Relaxed crystal structures

Pb(SeO3)2 (P21/c), relaxed in r2SCAN:
{"group": "P2_1/c", "cell": {"a": 4.867, "b": 8.875, "c": 7.181, "beta": 110.15}, "sites": [["Pb", "2a", 0, 0, 0], ["Se", "4e", 0.363, 0.154, 0.6896], ["O", "4e", 0.0823, 0.0625, 0.731], ["O", "4e", 0.2764, 0.1614, 0.2089], ["O", "4e", 0.3683, 0.6527, 0.5797]]}

PbZrO3 (Pnma), relaxed in r2SCAN:
{"group": "Pnma", "cell": {"a": 7.705, "b": 3.314, "c": 11.879}, "sites": [["Pb", "4c", 0.5093, 0.75, 0.2038], ["Zr", "4c", 0.1877, 0.25, 0.0327], ["O", "4c", 0.0114, 0.75, 0.0928], ["O", "4c", 0.3174, 0.75, -0.0208], ["O", "4c", 0.297, 0.25, 0.1907]]}

PbSc2O4 (Cmcm), relaxed in r2SCAN:
{"group": "Cmcm", "cell": {"a": 3.206, "b": 10.508, "c": 10.79}, "sites": [["Pb", "4c", 0, 0.3963, 0.25], ["Sc", "8f", 0, 0.1371, 0.0688], ["O", "4c", 0, 0.0654, 0.25], ["O", "4b", 0, 0.5, 0], ["O", "8f", 0, 0.2418, 0.5993]]}

PbHf2O5 (C2/m), relaxed in r2SCAN:
{"group": "C2/m", "cell": {"a": 21.524, "b": 3.243, "c": 6.88, "beta": 111.04}, "sites": [["Pb", "4i", 0.7342, 0, 0.2161], ["Hf", "4i", 0.0844, 0, 0.8383], ["Hf", "4i", 0.5868, 0, 0.3449], ["O", "4i", 0.1904, 0, 0.9652], ["O", "4i", 0.1494, 0, 0.4139], ["O", "4i", 0.017, 0, 0.2623], ["O", "4i", 0.5911, 0, 0.0424], ["O", "4i", 0.586, 0, 0.6486]]}

PbSn2O5 (C2/m), relaxed in r2SCAN:
{"group": "C2/m", "cell": {"a": 21.201, "b": 3.222, "c": 6.814, "beta": 110.75}, "sites": [["Pb", "4i", 0.7324, 0, 0.2212], ["Sn", "4i", 0.0858, 0, 0.8392], ["Sn", "4i", 0.5847, 0, 0.3424], ["O", "4i", 0.19, 0, 0.9635], ["O", "4i", 0.1499, 0, 0.4082], ["O", "4i", 0.017, 0, 0.2644], ["O", "4i", 0.5901, 0, 0.0403], ["O", "4i", 0.586, 0, 0.648]]}
